Relaxed surfaces of PaSr2N3 (Fddd)

Miller indices refer to the conventional cell with roughly a = 7.3 Å, b = 10.4 Å, c = 21.9 Å. A slab's termination, or an adsorbate's site, needn't be the most stable one. Unless it was free, the lattice is the bulk crystal's, which may come from another functional.

A (010) slab (24 N, 8 Pa and 16 Sr atoms), relaxed in r2SCAN:
48
Lattice="7.3425 0 0 -3.6712 10.9137 0 0 0 23.7509" pbc="T T F"
Sr 2.704 0.914 7.943
Sr 2.803 4.543 7.943
Sr -0.891 8.136 7.935
Sr 2.727 8.235 7.935
N 4.893 6.044 8.025
N -3.058 10.327 8.025
Pa 6.394 0.926 8.088
N 4.965 2.704 8.076
N 0.541 2.753 8.076
Pa -0.887 4.531 8.088
N 0.811 6.157 8.3
N 1.025 10.213 8.3
N 6.255 0.745 10.32
N -0.749 4.712 10.32
N -0.576 8.189 10.506
N 2.412 8.182 10.506
Sr 0.939 2.693 10.616
Sr 4.568 2.764 10.616
Pa 0.947 6.362 10.567
Sr 4.605 6.4 10.562
Sr -2.769 9.97 10.562
Pa 0.889 10.009 10.567
N 2.894 0.721 10.837
N 2.612 4.736 10.837
N 1.059 6.178 12.914
N 0.777 10.193 12.914
Sr -0.897 8.15 13.135
Sr 2.732 8.221 13.135
Pa 2.782 0.905 13.184
Sr 6.44 0.943 13.189
N 1.26 2.732 13.244
N 4.247 2.725 13.244
Sr -0.933 4.513 13.189
Pa 2.724 4.552 13.184
N 4.42 6.202 13.431
N -2.584 10.169 13.431
N 2.646 0.7 15.451
N 2.861 4.756 15.451
N 6.729 0.587 15.726
N -1.222 4.87 15.726
Pa 4.559 6.383 15.663
N -1.294 8.21 15.675
N 3.13 8.16 15.675
Pa -2.723 9.987 15.663
Sr 0.945 2.679 15.816
Sr 4.562 2.778 15.816
Sr 0.868 6.371 15.808
Sr 0.967 10 15.808

A (103) slab (48 N, 16 Pa and 32 Sr atoms), relaxed in r2SCAN:
96
Lattice="10.3658 0 0 0 15.5052 0 0 0 23.7682" pbc="T T F"
Sr 6.501 6.439 7.925
Sr 9.048 14.192 7.925
Sr 6.515 1.313 7.951
N 6.914 3.841 8.01
Sr 3.832 3.868 7.968
Sr 1.301 6.518 7.961
Sr 9.033 9.066 7.951
Sr 1.351 11.62 7.968
N 8.635 11.593 8.01
Sr 3.882 14.271 7.961
Pa 1.271 1.293 8.119
N 9.334 1.583 8.132
N 1.072 3.588 8.065
Pa 9.091 3.872 8.105
N 3.93 6.85 8.057
Pa 3.912 9.046 8.119
N 6.215 9.336 8.132
N 4.111 11.341 8.065
Pa 6.458 11.625 8.105
N 1.253 14.603 8.057
N 3.641 1.377 8.316
N 9.076 6.21 8.331
N 1.542 9.13 8.316
N 6.473 13.962 8.331
N 1.513 1.278 10.337
N 9.1 4.08 10.336
N 3.67 9.03 10.337
N 6.448 11.833 10.336
N 6.251 1.041 10.492
N 9.298 8.794 10.492
Pa 3.913 1.293 10.579
Sr 9.054 1.294 10.635
Sr 1.317 3.912 10.636
Sr 6.484 3.865 10.565
Sr 3.901 6.432 10.576
Pa 9.063 6.48 10.587
N 1.053 6.742 10.585
Pa 1.27 9.046 10.579
Sr 6.495 9.046 10.635
Sr 9.064 11.617 10.565
Sr 3.866 11.665 10.636
Sr 1.282 14.184 10.576
Pa 6.486 14.233 10.587
N 4.129 14.494 10.585
N 3.898 3.615 10.795
N 1.285 11.367 10.795
N 6.726 6.502 10.855
N 8.823 14.255 10.855
N 8.823 6.395 12.913
N 6.726 14.148 12.913
N 3.898 1.53 12.973
N 1.285 9.283 12.973
Sr 1.317 1.233 13.132
Sr 9.054 3.851 13.133
Sr 3.866 8.985 13.132
Sr 6.495 11.604 13.133
Sr 6.484 1.28 13.203
Pa 3.913 3.852 13.19
N 4.129 6.156 13.183
Pa 6.486 6.417 13.181
Sr 1.282 6.466 13.192
Sr 9.064 9.033 13.203
Pa 1.27 11.604 13.19
N 1.053 13.908 13.183
Sr 3.901 14.218 13.192
Pa 9.063 14.17 13.181
N 6.251 4.103 13.276
N 9.298 11.856 13.276
N 9.1 1.065 13.432
N 1.513 3.867 13.431
N 6.448 8.817 13.432
N 3.67 11.62 13.431
N 6.473 6.688 15.437
N 9.076 14.44 15.437
N 3.641 3.768 15.452
N 1.542 11.52 15.452
N 9.334 3.562 15.636
Pa 1.271 3.852 15.649
N 6.215 11.314 15.636
Pa 3.912 11.604 15.649
Pa 9.091 1.272 15.664
N 1.072 1.556 15.704
N 1.253 6.047 15.711
Pa 6.458 9.025 15.664
N 4.111 9.309 15.704
N 3.93 13.8 15.711
Sr 3.832 1.277 15.801
N 6.914 1.304 15.759
Sr 6.515 3.832 15.817
Sr 3.882 6.379 15.807
Sr 9.048 6.458 15.843
Sr 1.351 9.03 15.801
N 8.635 9.057 15.759
Sr 9.033 11.584 15.817
Sr 1.301 14.132 15.807
Sr 6.501 14.211 15.843

A (102) slab (48 N, 16 Pa and 32 Sr atoms), relaxed in r2SCAN:
96
Lattice="10.3658 0 0 5.1829 13.1537 0 0 0 27.205" pbc="T T F"
Sr 9.301 3.912 7.686
Pa 3.793 3.892 7.817
N 5.819 3.997 7.77
N 11.928 4.036 8.059
Sr 6.468 1.586 8.178
Sr 1.285 1.499 8.316
N 3.832 1.775 8.336
N 9.062 1.551 8.616
N 12.08 12.239 8.825
Sr 9.077 12.31 8.768
N 6.202 12.044 8.941
Pa 14.235 12.3 8.911
Sr 11.664 9.785 9.269
Pa 6.465 9.852 9.436
N 4.119 10.096 9.392
N 8.84 9.955 9.623
Sr 3.88 7.379 9.701
Sr 9.061 7.375 9.756
N 6.434 7.735 9.802
N 3.643 4.686 9.922
Sr 6.463 4.82 10.032
N 9.287 4.568 10.06
Pa 11.645 4.775 10.217
N 11.68 7.135 10.151
Sr 3.913 2.17 10.835
Pa 9.041 2.239 10.803
N 0.988 2.497 10.802
N 6.738 2.35 11.04
N 14.265 13.001 11.032
Sr 11.659 12.822 11.332
Sr 6.488 12.875 11.411
N 6.689 10.269 11.63
N 9.068 12.656 11.604
N 11.437 10.055 11.837
Pa 9.093 10.325 11.85
Sr 14.229 10.334 11.916
Sr 6.468 7.77 12.339
Pa 11.67 7.783 12.317
N 9.32 8.019 12.268
N 11.657 5.384 12.491
N 3.64 7.863 12.56
Sr 3.907 5.265 12.755
Sr 9.036 5.291 12.758
N 8.833 2.639 13.065
N 6.468 5.056 13.136
Pa 6.466 2.728 13.313
Sr 1.292 2.762 13.331
N 4.126 2.444 13.367
N 6.24 0.464 13.838
Sr 9.074 0.146 13.874
Pa 3.9 0.179 13.892
N 1.532 0.268 14.14
N 9.081 11.005 14.069
Sr 6.513 10.77 14.446
Sr 11.642 10.796 14.45
N 11.908 8.198 14.645
N 14.257 10.677 14.714
N 6.229 8.042 14.937
Pa 3.879 8.278 14.888
Sr 9.081 8.291 14.866
Sr 11.686 5.727 15.289
Pa 6.455 5.736 15.355
N 4.112 6.006 15.368
N 6.48 3.405 15.601
N 8.86 5.792 15.575
Sr 9.061 3.186 15.794
Sr 3.889 3.239 15.873
N 3.628 0.557 16.165
N 1.284 3.06 16.173
N 9.378 0.411 16.403
Pa 1.325 0.669 16.402
Sr 6.452 0.737 16.37
Pa 14.269 11.286 16.987
N 3.869 8.927 17.054
N 6.261 11.493 17.145
Sr 9.086 11.241 17.173
N 11.906 11.375 17.283
N 9.115 8.326 17.403
Sr 6.487 8.686 17.449
Sr 11.669 8.682 17.504
N 6.709 6.106 17.582
N 11.43 5.965 17.813
Pa 9.084 6.209 17.769
Sr 3.885 6.276 17.936
Pa 11.68 3.761 18.294
N 9.347 4.017 18.264
N 3.469 3.822 18.38
Sr 6.471 3.751 18.437
N 1.304 1.356 18.589
N 6.534 1.132 18.869
Sr 9.081 1.409 18.889
Sr 3.898 1.322 19.027
N 13.987 12.025 19.146
N 9.73 12.064 19.435
Pa 11.756 12.169 19.388
Sr 6.248 12.149 19.519
